Relaxed structures from a DFT study of an O vacancy holding one H in amorphous In-Ga oxide (In:Ga = 1:1)

They can include metastable forms and reference structures, such as a clean host or a free molecule. Learned potentials proposed many of the starting structures, and made any amorphous part.

A periodic cell (Ga36In36O108), relaxed in r2SCAN:
180
Lattice="13.2129 0 0 0 13.2129 0 0 0 13.2129" pbc="T T T"
O 1.127 3.326 0.082
O 2.016 10.896 0.096
In 5.774 5.576 0.167
O 8.919 12.053 0.224
O 5.759 0.053 0.299
O 9.019 3.276 0.285
Ga 12.64 0.008 0.427
Ga 0.215 4.941 0.359
In 8.211 8.149 0.395
O 11.138 1.164 0.499
In 9.737 5.283 0.517
O 2.772 0.848 0.578
In 4.716 2.002 0.6
O 6.31 3.491 0.723
O 10.307 7.412 0.73
In 0.05 10.155 0.874
Ga 2.986 6.346 0.963
O 11.788 4.611 1.073
In 3.244 9.57 1.22
O 1.348 5.822 1.576
Ga 2.392 12.502 1.573
O 3.603 3.453 1.748
In 11.55 2.727 1.82
O 9.096 9.578 1.761
O 0.506 12.232 1.786
Ga 6.631 0.049 1.921
O 4.622 6.092 1.886
Ga 8.961 11.393 1.925
O 8.202 1.146 1.951
O 13.197 1.475 1.95
In 1.843 2.422 1.973
O 7.176 7.236 1.982
O 3.781 11.438 2.183
In 7.62 3.245 2.349
Ga 10.498 8.472 2.26
O 1.411 9.205 2.3
O 8.902 4.899 2.397
O 5.481 1.292 2.621
O 11.941 9.547 2.628
O 4.53 8.835 2.711
O 7.295 11.807 2.826
Ga 5.591 7.403 2.883
O 10.213 12.265 3.014
O 2.376 0.495 3.223
Ga 4.214 4.241 3.31
Ga 1.184 5.395 3.387
O 0.675 3.646 3.539
O 6.044 4.193 3.618
O 10.024 7.384 3.627
In 0.291 0.346 3.685
O 10.821 2.332 3.679
In 8.25 6.308 3.739
In 9.333 0.847 3.795
In 4.781 10.604 3.804
O 13.128 6.581 3.918
O 2.977 5.556 3.955
In 0.537 8.611 4.072
In 4.256 0.923 4.242
In 11.258 10.79 4.22
O 3.399 2.839 4.375
O 8.355 2.814 4.36
O 6.354 6.939 4.534
O 6.461 9.728 4.715
O 9.399 10.355 4.894
O 12.714 12.089 4.879
In 11.313 6.432 4.955
O 5.212 12.404 5.049
Ga 10.114 3.418 5.126
In 7.52 11.507 5.084
O 9.429 5.24 5.332
O 11.946 8.698 5.306
O 0.123 1.505 5.439
O 8.457 0.069 5.479
Ga 0.315 3.344 5.467
In 6.709 3.608 5.524
O 2.062 7.589 5.457
O 11.886 4.365 5.584
O 3.767 10.287 5.569
O 1.029 10.07 5.715
Ga 6.55 8.287 5.841
Ga 2.851 5.921 5.865
O 5.173 2.07 6.027
Ga 3.577 3.207 6.186
O 1.843 4.291 6.194
O 4.593 4.822 6.188
O 8.345 7.908 6.345
Ga 2.536 9.174 6.252
Ga 0.748 11.77 6.291
O 10.307 2.045 6.456
Ga 9.167 9.556 6.507
Ga 4.219 11.802 6.636
O 2.416 12.633 6.593
O 7.534 2.334 7.019
O 7.732 10.566 7.011
O 7.163 5.098 7.062
O 11.129 6.773 7.113
Ga 8.88 0.873 7.185
In 12.094 1.119 7.231
Ga 11.994 8.492 7.153
O 5.489 7.751 7.278
In 8.944 6.263 7.474
Ga 5.947 1.293 7.595
O 13.126 3.063 7.587
Ga 5.32 5.886 7.588
O 10.62 9.705 7.639
O 3.134 6.208 7.727
O 13.029 12.456 7.69
O 4.535 0.105 7.828
O 3.03 2.494 7.844
In 11.888 4.77 7.815
O 10.265 12.923 7.885
O 2.885 8.875 8.003
O 4.958 10.75 7.976
Ga 2.785 0.622 8.053
O 7.268 13.201 8.116
O 0.214 8.597 8.216
Ga 1.745 7.39 8.399
O 9.853 4.65 8.529
O 0.545 5.787 8.492
In 1.688 3.977 8.576
Ga 4.677 9.029 8.581
In 7.835 3.628 8.672
Ga 10.392 11.284 8.699
In 6.848 11.199 8.81
O 8.954 1.8 9.081
O 5.825 5.257 9.249
O 6.06 2.282 9.276
O 12.114 1.113 9.503
O 1.876 0.349 9.574
O 8.216 6.92 9.567
O 6.336 9.237 9.652
O 8.875 10.771 9.657
In 0.074 12.501 9.84
O 12.126 4.537 10.003
Ga 10.376 1.26 10.068
O 11.641 11.098 10.086
In 7.466 0.679 10.206
In 4.773 3.631 10.228
O 3.051 4.841 10.186
O 1.517 7.452 10.278
In 8.421 8.837 10.32
O 1.167 10.773 10.348
Ga 13.188 6.114 10.356
O 11.916 7.471 10.376
O 3.912 8.909 10.434
In 13.116 9.179 10.391
O 1.429 2.91 10.547
Ga 10.283 4.555 10.549
O 8.37 4.298 10.662
Ga 7.044 5.934 10.731
O 6.513 12.148 10.72
In 12.739 2.517 11.089
O 9.619 13.201 11.137
O 10.68 2.747 11.209
In 3.321 6.904 11.22
Ga 5.6 8.96 11.439
In 2.91 10.634 11.384
O 3.736 12.554 11.412
In 2.393 0.932 11.588
O 6.103 4.418 11.624
O 5.501 7.029 11.576
O 9.939 9.095 11.774
O 3.779 2.572 11.869
Ga 2.3 4.034 11.864
O 0.772 5.481 11.922
O 10.556 5.838 11.893
In 10.244 11.235 11.893
O 0.265 0.584 11.984
O 7.485 1.643 12.001
Ga 11.163 7.706 12.138
O 7.306 9.155 12.12
Ga 5.374 12.097 12.152
Ga 7.584 3.441 12.293
O 4.809 10.321 12.537
O 12.697 8.766 12.558
O 3.493 5.301 12.728
O 7.783 6.138 12.714
In 9.168 0.964 13.118
O 11.919 11.566 13.135
O 3.095 7.892 13.202

A periodic cell (Ga36HIn36O107, charge +1), relaxed in r2SCAN:
180
Lattice="13.2129 0 0 0 13.2129 0 0 0 13.2129" pbc="T T T"
O 1.102 3.332 0.098
O 2.009 10.911 0.101
In 5.861 5.663 0.21
O 8.901 11.932 0.224
O 5.766 0.105 0.275
In 8.211 8.182 0.34
Ga 0.178 4.946 0.351
Ga 12.619 0.06 0.477
In 4.727 2.045 0.543
In 9.72 5.337 0.485
O 2.787 0.852 0.565
O 11.109 1.272 0.585
O 6.394 3.504 0.694
O 10.306 7.412 0.715
Ga 2.964 6.33 0.945
In 0.029 10.18 0.883
O 11.743 4.606 1.065
In 3.222 9.563 1.226
Ga 2.401 12.484 1.534
O 1.315 5.826 1.561
O 3.626 3.44 1.734
O 7.091 7.09 1.827
O 9.022 9.511 1.817
O 0.521 12.219 1.812
Ga 6.662 0.067 1.877
O 8.251 1.179 1.872
O 4.579 6.056 1.9
O 0.01 1.428 1.965
In 1.866 2.4 1.952
In 11.684 2.787 1.99
Ga 8.937 11.33 1.951
O 8.811 4.7 2.248
O 3.8 11.438 2.157
Ga 10.473 8.441 2.27
O 1.386 9.217 2.306
In 7.39 3.122 2.491
O 5.611 1.388 2.631
O 11.898 9.537 2.62
O 4.553 8.839 2.688
O 7.29 11.841 2.819
Ga 5.58 7.387 2.853
O 10.196 12.247 2.988
O 2.429 0.499 3.204
Ga 4.17 4.287 3.295
Ga 1.124 5.386 3.364
O 0.58 3.634 3.484
O 9.979 7.255 3.544
In 8.223 6.149 3.635
In 0.367 0.294 3.709
O 10.786 2.328 3.741
O 5.996 4.254 3.668
In 9.331 0.826 3.77
In 4.77 10.609 3.798
O 2.909 5.556 3.94
O 13.082 6.573 3.911
In 0.508 8.599 4.071
In 4.302 0.961 4.219
In 11.243 10.789 4.221
O 3.387 2.854 4.349
O 8.279 2.775 4.399
O 6.409 6.949 4.467
O 6.439 9.745 4.736
O 9.374 10.343 4.865
O 12.696 12.082 4.892
In 11.264 6.42 4.952
O 5.206 12.422 5.035
In 7.499 11.521 5.099
Ga 10.062 3.397 5.165
O 9.37 5.199 5.286
O 11.896 8.674 5.283
O 0.107 1.498 5.426
O 2.039 7.598 5.442
O 8.473 0.067 5.472
Ga 0.273 3.336 5.469
O 3.71 10.325 5.539
In 6.661 3.65 5.589
O 11.851 4.365 5.586
O 0.975 10.047 5.74
Ga 2.8 5.924 5.847
Ga 6.56 8.267 5.809
O 5.146 2.088 6.031
Ga 3.537 3.215 6.17
O 1.807 4.29 6.164
O 4.571 4.826 6.183
Ga 2.514 9.183 6.242
Ga 0.716 11.749 6.317
O 8.336 7.928 6.365
O 10.274 2.061 6.508
Ga 9.16 9.574 6.498
Ga 4.194 11.82 6.62
O 2.38 12.626 6.604
O 7.508 2.329 7.034
O 7.769 10.627 7.026
O 7.138 5.102 7.12
O 11.093 6.77 7.103
Ga 11.976 8.487 7.135
Ga 8.857 0.86 7.193
In 12.07 1.115 7.238
O 5.467 7.769 7.239
In 8.908 6.292 7.505
Ga 5.917 1.307 7.61
O 13.103 3.055 7.57
Ga 5.219 5.925 7.606
O 10.622 9.72 7.621
O 3.123 6.221 7.701
O 12.995 12.454 7.705
O 4.507 0.12 7.823
O 2.989 2.494 7.824
In 11.873 4.773 7.802
O 4.961 10.766 7.941
O 10.251 12.933 7.902
Ga 2.752 0.623 8.049
O 2.874 8.881 7.992
O 7.243 0.01 8.131
O 0.197 8.581 8.2
Ga 1.735 7.391 8.393
O 9.847 4.659 8.517
O 0.537 5.778 8.481
In 1.644 3.944 8.593
Ga 4.668 9.052 8.556
In 7.858 3.622 8.659
Ga 10.383 11.284 8.693
In 6.839 11.225 8.811
O 8.936 1.791 9.118
O 6.046 2.312 9.305
O 5.731 5.356 9.282
O 12.101 1.127 9.525
O 8.197 6.947 9.548
O 1.848 0.36 9.576
O 6.314 9.261 9.637
O 8.873 10.781 9.667
In 0.053 12.508 9.847
O 12.116 4.519 9.987
Ga 10.365 1.258 10.093
O 11.639 11.072 10.08
In 7.423 0.732 10.228
In 4.757 3.686 10.24
O 3.004 4.842 10.168
Ga 13.173 6.108 10.339
O 1.507 7.45 10.271
In 8.393 8.857 10.306
O 1.158 10.785 10.342
O 11.912 7.475 10.364
O 3.898 8.921 10.425
In 13.122 9.178 10.364
Ga 10.276 4.559 10.528
O 1.402 2.897 10.572
O 8.351 4.329 10.618
Ga 7.01 5.976 10.705
O 6.505 12.192 10.732
In 12.708 2.522 11.134
O 10.642 2.758 11.246
In 3.317 6.918 11.221
O 9.68 13.155 11.162
Ga 5.579 8.989 11.431
In 2.895 10.649 11.381
O 3.716 12.575 11.41
In 2.369 0.952 11.581
O 6.098 4.461 11.643
O 5.493 7.063 11.617
O 9.9 9.063 11.79
O 3.776 2.587 11.856
Ga 2.268 4.054 11.86
O 0.734 5.473 11.913
O 10.589 5.828 11.88
In 10.282 11.176 11.877
O 0.237 0.608 12.023
O 7.653 1.689 12.048
Ga 11.17 7.709 12.12
O 7.282 9.216 12.101
Ga 5.348 12.114 12.15
Ga 7.6 3.501 12.255
O 12.666 8.819 12.54
O 4.787 10.345 12.53
O 7.833 6.202 12.622
O 3.465 5.303 12.704
In 9.231 0.774 13.121
H 9 3.601 13.134
O 3.076 7.891 13.209
O 11.888 11.619 13.181

A periodic cell (Ga36HIn36O107, charge +1), relaxed in HSE06:
180
Lattice="13.2129 0 0 0 13.2129 0 0 0 13.2129" pbc="T T T"
O 3.078 7.887 0.028
O 1.133 3.341 0.111
O 2.01 10.869 0.121
In 5.873 5.66 0.203
O 8.92 11.928 0.221
O 5.764 0.12 0.261
Ga 0.187 4.933 0.36
In 8.191 8.177 0.354
Ga 12.63 0.068 0.471
In 4.715 2.05 0.544
In 9.717 5.348 0.477
O 2.79 0.847 0.573
O 11.097 1.253 0.59
O 6.39 3.496 0.687
O 10.279 7.429 0.704
Ga 2.977 6.309 0.946
In 0.021 10.185 0.893
O 11.743 4.585 1.054
In 3.169 9.532 1.288
O 1.324 5.82 1.564
Ga 2.404 12.488 1.552
O 3.625 3.424 1.757
O 7.095 7.106 1.831
O 9 9.514 1.818
O 0.528 12.241 1.797
Ga 6.652 0.079 1.868
O 8.235 1.191 1.866
In 1.86 2.396 1.936
O 4.601 6.058 1.877
Ga 8.918 11.333 1.943
O 0 1.443 1.975
In 11.655 2.768 1.961
O 8.781 4.72 2.223
O 3.764 11.408 2.187
Ga 10.455 8.454 2.267
O 1.338 9.218 2.34
In 7.379 3.139 2.487
O 5.59 1.379 2.625
O 11.862 9.564 2.611
O 4.544 8.83 2.713
Ga 5.585 7.385 2.848
O 7.281 11.852 2.805
O 10.159 12.263 2.991
O 2.424 0.511 3.207
Ga 4.164 4.254 3.323
Ga 1.137 5.381 3.366
O 0.613 3.633 3.499
O 10 7.25 3.534
In 8.246 6.16 3.627
In 0.375 0.321 3.709
O 10.757 2.342 3.711
O 5.984 4.231 3.688
In 9.305 0.847 3.759
In 4.758 10.601 3.816
O 2.922 5.545 3.945
O 13.097 6.559 3.927
In 0.507 8.58 4.108
In 4.302 0.963 4.218
In 11.238 10.83 4.184
O 3.392 2.837 4.381
O 8.268 2.785 4.388
O 6.442 6.96 4.453
O 6.434 9.755 4.749
O 12.732 12.066 4.845
O 9.403 10.34 4.867
In 11.272 6.42 4.957
O 5.172 12.428 5.023
In 7.527 11.505 5.078
Ga 10.069 3.4 5.154
O 9.391 5.198 5.25
O 11.914 8.63 5.296
O 8.46 0.065 5.448
O 0.082 1.507 5.421
O 2.057 7.6 5.439
Ga 0.279 3.343 5.464
O 3.699 10.326 5.548
In 6.674 3.647 5.601
O 11.857 4.365 5.596
Ga 6.57 8.264 5.81
O 0.97 10.033 5.768
Ga 2.798 5.92 5.85
O 5.16 2.104 6.045
Ga 3.548 3.219 6.19
O 1.809 4.291 6.172
O 4.569 4.833 6.203
Ga 2.515 9.178 6.256
Ga 0.718 11.747 6.299
O 8.339 7.935 6.389
O 10.271 2.052 6.489
Ga 9.172 9.577 6.5
Ga 4.191 11.825 6.617
O 2.375 12.617 6.616
O 7.521 2.322 7.037
O 7.785 10.642 7.006
O 7.167 5.083 7.134
O 11.087 6.759 7.112
Ga 11.98 8.472 7.147
Ga 8.853 0.846 7.175
In 12.061 1.128 7.232
O 5.475 7.774 7.239
In 8.902 6.302 7.532
Ga 5.918 1.311 7.609
O 13.093 3.057 7.583
Ga 5.189 5.941 7.622
O 10.636 9.72 7.612
O 3.127 6.239 7.697
O 12.992 12.471 7.67
O 4.501 0.129 7.812
O 2.966 2.485 7.818
In 11.876 4.778 7.805
O 4.973 10.774 7.932
O 10.244 12.924 7.881
O 2.881 8.876 8
O 7.238 0.016 8.125
Ga 2.75 0.618 8.052
O 0.198 8.554 8.219
Ga 1.744 7.384 8.412
O 9.85 4.666 8.516
O 0.551 5.762 8.499
In 7.889 3.61 8.648
In 1.635 3.925 8.6
Ga 4.67 9.069 8.562
Ga 10.379 11.283 8.687
In 6.848 11.232 8.793
O 8.935 1.775 9.125
O 6.044 2.326 9.3
O 5.722 5.373 9.284
O 12.092 1.097 9.517
O 1.84 0.355 9.578
O 8.194 6.966 9.56
O 6.31 9.281 9.641
O 8.859 10.768 9.626
In 0.063 12.48 9.793
O 12.107 4.526 9.98
Ga 10.359 1.239 10.098
O 11.644 11.084 10.063
In 7.4 0.757 10.212
In 4.765 3.697 10.247
O 3.008 4.818 10.159
Ga 13.178 6.096 10.347
O 1.523 7.436 10.287
In 8.391 8.873 10.313
O 11.938 7.475 10.387
O 3.895 8.925 10.436
In 13.145 9.163 10.384
O 1.157 10.777 10.37
Ga 10.278 4.558 10.532
O 1.392 2.897 10.57
O 8.351 4.328 10.606
Ga 7.004 5.983 10.699
O 6.492 12.225 10.705
In 12.706 2.497 11.086
O 10.659 2.752 11.225
In 3.324 6.934 11.245
O 9.71 13.138 11.177
Ga 5.582 8.999 11.428
In 2.896 10.644 11.413
O 3.692 12.573 11.422
In 2.361 0.951 11.587
O 6.104 4.463 11.641
O 5.489 7.069 11.622
O 9.922 9.093 11.756
O 3.772 2.58 11.854
Ga 2.264 4.053 11.85
O 0.725 5.451 11.916
O 10.578 5.837 11.878
In 10.324 11.182 11.884
O 0.245 0.644 12.04
O 7.688 1.695 12.027
Ga 11.162 7.726 12.118
O 7.291 9.188 12.099
Ga 5.343 12.134 12.128
Ga 7.607 3.503 12.247
O 4.811 10.369 12.499
O 7.823 6.197 12.627
O 12.657 8.83 12.552
O 3.459 5.308 12.688
In 9.227 0.757 13.116
H 9.008 3.607 13.133
O 11.908 11.624 13.184

A periodic cell (Ga36In36O108), relaxed in HSE06:
180
Lattice="13.2129 0 0 0 13.2129 0 0 0 13.2129" pbc="T T T"
O 3.098 7.884 0.013
O 1.155 3.337 0.099
In 5.764 5.551 0.146
O 2.014 10.841 0.105
O 8.942 12.068 0.219
O 5.761 0.065 0.278
O 9.024 3.291 0.268
Ga 12.65 0.02 0.427
Ga 0.226 4.934 0.368
In 8.191 8.142 0.408
O 11.139 1.166 0.515
In 9.731 5.286 0.513
O 2.777 0.843 0.587
In 4.707 2 0.601
O 6.304 3.476 0.715
O 10.281 7.426 0.719
In 0.043 10.162 0.881
Ga 3.004 6.329 0.966
O 11.792 4.598 1.064
In 3.194 9.539 1.273
O 1.363 5.819 1.579
Ga 2.399 12.51 1.597
O 9.089 9.591 1.748
In 11.554 2.725 1.82
O 3.606 3.437 1.771
O 0.519 12.249 1.771
Ga 6.629 0.058 1.902
O 8.187 1.169 1.946
O 4.654 6.105 1.859
Ga 8.953 11.403 1.912
O 13.197 1.485 1.97
In 1.841 2.42 1.957
O 7.206 7.288 2.02
O 3.75 11.409 2.203
In 7.601 3.261 2.35
Ga 10.482 8.484 2.255
O 1.369 9.207 2.333
O 8.861 4.914 2.371
O 5.457 1.269 2.607
O 11.911 9.571 2.624
O 4.528 8.831 2.728
O 7.298 11.822 2.811
Ga 5.604 7.406 2.879
O 10.183 12.291 3.013
O 2.378 0.501 3.23
Ga 4.204 4.205 3.341
Ga 1.197 5.39 3.388
O 0.696 3.645 3.545
O 6.027 4.162 3.638
O 10.048 7.37 3.611
In 0.312 0.368 3.695
O 10.793 2.353 3.66
In 8.274 6.322 3.731
In 9.31 0.874 3.784
In 4.766 10.597 3.82
O 13.142 6.564 3.929
O 2.987 5.541 3.959
In 0.533 8.591 4.104
In 4.262 0.925 4.242
In 11.253 10.839 4.175
O 3.398 2.818 4.406
O 8.347 2.832 4.358
O 6.381 6.945 4.527
O 6.449 9.743 4.738
O 12.748 12.076 4.838
O 9.431 10.349 4.887
In 11.324 6.439 4.965
O 5.179 12.408 5.037
Ga 10.115 3.427 5.125
In 7.553 11.493 5.059
O 9.442 5.25 5.315
O 11.964 8.637 5.323
O 0.101 1.518 5.437
O 2.084 7.59 5.447
O 8.453 0.068 5.455
Ga 0.314 3.355 5.465
In 6.717 3.604 5.537
O 11.887 4.37 5.594
O 3.737 10.3 5.566
O 1.01 10.049 5.75
Ga 6.561 8.282 5.841
Ga 2.848 5.917 5.871
O 5.181 2.084 6.043
Ga 3.582 3.208 6.206
O 1.841 4.291 6.201
O 4.585 4.826 6.204
Ga 2.532 9.168 6.263
Ga 0.746 11.763 6.281
O 10.304 2.04 6.444
O 8.35 7.921 6.372
Ga 9.186 9.563 6.505
Ga 4.213 11.807 6.63
O 2.405 12.623 6.61
O 7.541 2.33 7.022
O 7.768 10.599 6.99
O 7.172 5.084 7.075
O 11.123 6.76 7.13
Ga 8.875 0.864 7.171
In 12.086 1.133 7.226
Ga 12.002 8.475 7.169
O 5.498 7.753 7.278
In 8.938 6.262 7.479
Ga 5.946 1.296 7.6
O 13.11 3.068 7.599
Ga 5.306 5.894 7.598
O 10.643 9.714 7.624
O 3.138 6.224 7.723
O 13.02 12.473 7.66
O 4.527 0.11 7.819
O 3.004 2.484 7.841
In 11.885 4.776 7.823
O 4.978 10.749 7.95
O 10.257 12.923 7.88
O 2.892 8.87 8.007
Ga 2.78 0.614 8.058
O 7.263 13.207 8.112
O 0.216 8.567 8.239
Ga 1.757 7.381 8.419
O 9.847 4.653 8.523
O 0.558 5.769 8.514
In 1.673 3.956 8.586
Ga 4.68 9.042 8.582
In 7.853 3.617 8.667
Ga 10.387 11.284 8.696
In 6.857 11.203 8.787
O 8.951 1.789 9.083
O 6.058 2.293 9.273
O 5.813 5.267 9.253
O 12.111 1.087 9.494
O 1.865 0.346 9.578
O 8.208 6.935 9.576
O 8.862 10.754 9.617
O 6.332 9.255 9.651
In 0.083 12.474 9.791
O 12.109 4.547 9.998
Ga 10.373 1.24 10.057
O 11.642 11.115 10.074
In 7.461 0.688 10.195
In 4.777 3.635 10.231
O 3.054 4.819 10.183
O 1.534 7.438 10.295
In 8.419 8.847 10.323
Ga 13.191 6.101 10.365
O 11.941 7.47 10.402
O 3.909 8.91 10.438
In 13.141 9.16 10.415
O 1.166 10.764 10.369
O 1.41 2.915 10.546
O 8.368 4.301 10.649
Ga 10.279 4.554 10.553
Ga 7.034 5.938 10.723
O 6.496 12.174 10.688
In 12.732 2.49 11.052
O 9.636 13.188 11.139
O 10.692 2.736 11.182
In 3.329 6.912 11.237
Ga 5.604 8.965 11.43
In 2.912 10.622 11.41
O 3.71 12.547 11.427
In 2.384 0.926 11.596
O 6.11 4.407 11.616
O 5.494 7.028 11.568
O 9.959 9.128 11.739
O 3.767 2.562 11.865
Ga 2.296 4.03 11.857
O 0.768 5.462 11.925
O 10.537 5.847 11.894
In 10.278 11.246 11.9
O 0.272 0.617 12.001
O 7.524 1.646 11.983
Ga 11.152 7.723 12.139
O 7.314 9.12 12.114
Ga 5.369 12.109 12.128
Ga 7.594 3.44 12.284
O 4.832 10.337 12.503
O 12.685 8.779 12.572
O 3.496 5.299 12.719
O 7.757 6.129 12.731
In 9.181 0.968 13.112
O 11.933 11.577 13.142

A periodic cell (Ga36HIn36O107, charge -1), relaxed in r2SCAN:
180
Lattice="13.2129 0 0 0 13.2129 0 0 0 13.2129" pbc="T T T"
O 11.536 1.149 0.045
O 3.047 7.814 0.042
O 0.935 3.258 0.061
In 5.979 5.714 0.213
O 5.765 0.102 0.285
Ga 0.096 4.949 0.339
In 8.252 8.251 0.296
O 9.002 12.045 0.268
In 9.618 5.182 0.374
Ga 12.794 12.999 0.35
O 2.783 0.891 0.627
In 4.698 2.084 0.608
O 10.257 7.349 0.724
O 6.313 3.518 0.777
Ga 2.975 6.225 0.944
In 0.073 10.008 0.867
H 9.781 2.528 1.077
O 11.702 4.591 1.088
In 3.238 9.549 1.187
O 1.312 5.728 1.557
O 7.072 7.102 1.74
Ga 2.442 12.609 1.715
In 11.457 2.652 1.799
O 3.52 3.475 1.773
O 9.057 9.55 1.799
O 0.597 12.203 1.76
Ga 6.606 0.045 1.918
O 4.596 6.026 1.887
O 8.17 1.109 1.99
In 1.756 2.449 1.976
Ga 8.939 11.368 1.969
O 13.131 1.461 2.05
Ga 10.477 8.412 2.232
O 3.78 11.44 2.153
O 8.772 4.751 2.295
O 1.429 9.179 2.343
In 7.423 3.139 2.496
O 4.593 8.863 2.649
O 11.912 9.501 2.601
O 5.5 1.331 2.653
Ga 5.58 7.379 2.804
O 7.248 11.781 2.818
O 10.201 12.27 3.019
O 2.369 0.515 3.307
Ga 4.157 4.275 3.326
Ga 1.141 5.391 3.385
O 0.671 3.641 3.581
O 9.969 7.333 3.598
O 5.977 4.208 3.7
In 8.243 6.178 3.658
In 0.257 0.383 3.758
In 9.32 0.85 3.841
O 10.843 2.284 3.767
In 4.802 10.612 3.778
O 13.096 6.589 3.91
O 2.93 5.588 3.965
In 0.539 8.606 4.101
In 11.256 10.756 4.205
In 4.276 0.975 4.3
O 8.304 2.796 4.427
O 3.39 2.864 4.412
O 6.415 6.973 4.427
O 6.458 9.753 4.745
In 11.276 6.42 4.931
O 9.386 10.373 4.895
O 12.709 12.066 4.873
O 5.218 12.416 5.034
In 7.509 11.519 5.121
Ga 10.108 3.391 5.165
O 9.405 5.21 5.297
O 11.926 8.743 5.279
O 8.44 0.073 5.519
O 0.137 1.497 5.515
Ga 0.309 3.341 5.497
O 2.032 7.605 5.481
O 3.766 10.292 5.537
In 6.66 3.64 5.611
O 11.879 4.37 5.583
O 1.025 10.077 5.735
Ga 6.567 8.266 5.799
Ga 2.811 5.929 5.88
O 5.15 2.096 6.098
Ga 3.534 3.24 6.228
O 1.818 4.313 6.214
O 4.578 4.833 6.209
O 8.351 7.935 6.325
Ga 2.54 9.191 6.263
Ga 0.743 11.778 6.299
O 10.29 2.044 6.514
Ga 9.168 9.581 6.518
Ga 4.236 11.799 6.617
O 2.431 12.621 6.566
O 7.525 2.319 7.056
O 7.119 5.107 7.129
O 11.125 6.808 7.06
Ga 12.002 8.509 7.131
O 7.785 10.636 7.064
Ga 8.879 0.858 7.237
O 5.503 7.785 7.241
In 12.076 1.125 7.311
In 8.915 6.291 7.464
O 13.081 3.056 7.589
Ga 5.219 5.942 7.633
O 10.633 9.721 7.638
Ga 5.948 1.317 7.68
O 3.196 6.292 7.706
O 13.044 12.47 7.705
O 4.551 0.104 7.821
O 2.949 2.472 7.832
In 11.896 4.827 7.77
O 10.289 12.915 7.879
Ga 2.793 0.609 8.012
O 2.896 8.91 8.012
O 4.997 10.769 7.953
O 7.285 0.029 8.215
O 0.23 8.581 8.183
O 9.851 4.653 8.406
Ga 1.766 7.39 8.4
O 0.609 5.781 8.465
Ga 4.696 9.053 8.568
In 7.912 3.62 8.652
In 1.547 3.831 8.697
Ga 10.411 11.29 8.712
In 6.858 11.249 8.861
O 8.996 1.802 9.13
O 5.713 5.422 9.332
O 6.079 2.331 9.355
O 1.934 0.325 9.547
O 8.221 6.995 9.467
O 12.146 1.088 9.635
O 6.327 9.269 9.655
O 8.908 10.797 9.71
O 12.092 4.634 9.877
In 0.12 12.495 9.855
Ga 10.416 1.326 10.148
O 2.965 4.733 10.139
O 11.658 11.08 10.099
O 1.192 10.736 10.229
In 7.506 0.76 10.337
In 4.809 3.724 10.329
Ga 13.159 6.134 10.315
O 1.519 7.449 10.281
O 11.894 7.515 10.315
In 8.402 8.859 10.324
O 3.918 8.925 10.427
In 13.117 9.179 10.372
O 8.412 4.399 10.548
Ga 10.335 4.594 10.495
O 1.274 2.808 10.659
Ga 7.082 5.986 10.668
O 6.534 12.218 10.779
O 9.655 13.208 11.171
O 10.703 2.837 11.257
In 3.299 6.919 11.267
In 2.888 10.602 11.345
O 3.755 12.501 11.423
In 2.489 0.911 11.537
Ga 5.588 8.981 11.465
In 12.713 2.247 11.592
O 6.204 4.488 11.681
O 5.425 7.087 11.679
Ga 2.182 4.027 11.822
O 9.907 9.066 11.823
O 3.785 2.568 11.873
O 0.697 5.459 11.905
O 10.657 5.837 11.869
In 10.253 11.207 11.866
O 0.488 0.289 11.952
O 7.78 1.8 12.117
Ga 11.158 7.667 12.12
O 7.288 9.345 12.098
Ga 5.374 12.072 12.196
Ga 7.802 3.625 12.362
O 7.839 6.441 12.435
O 12.702 8.663 12.547
O 4.781 10.312 12.588
O 3.396 5.23 12.663
In 9.368 0.895 13.196
O 1.94 10.675 13.201
O 11.918 11.418 13.167
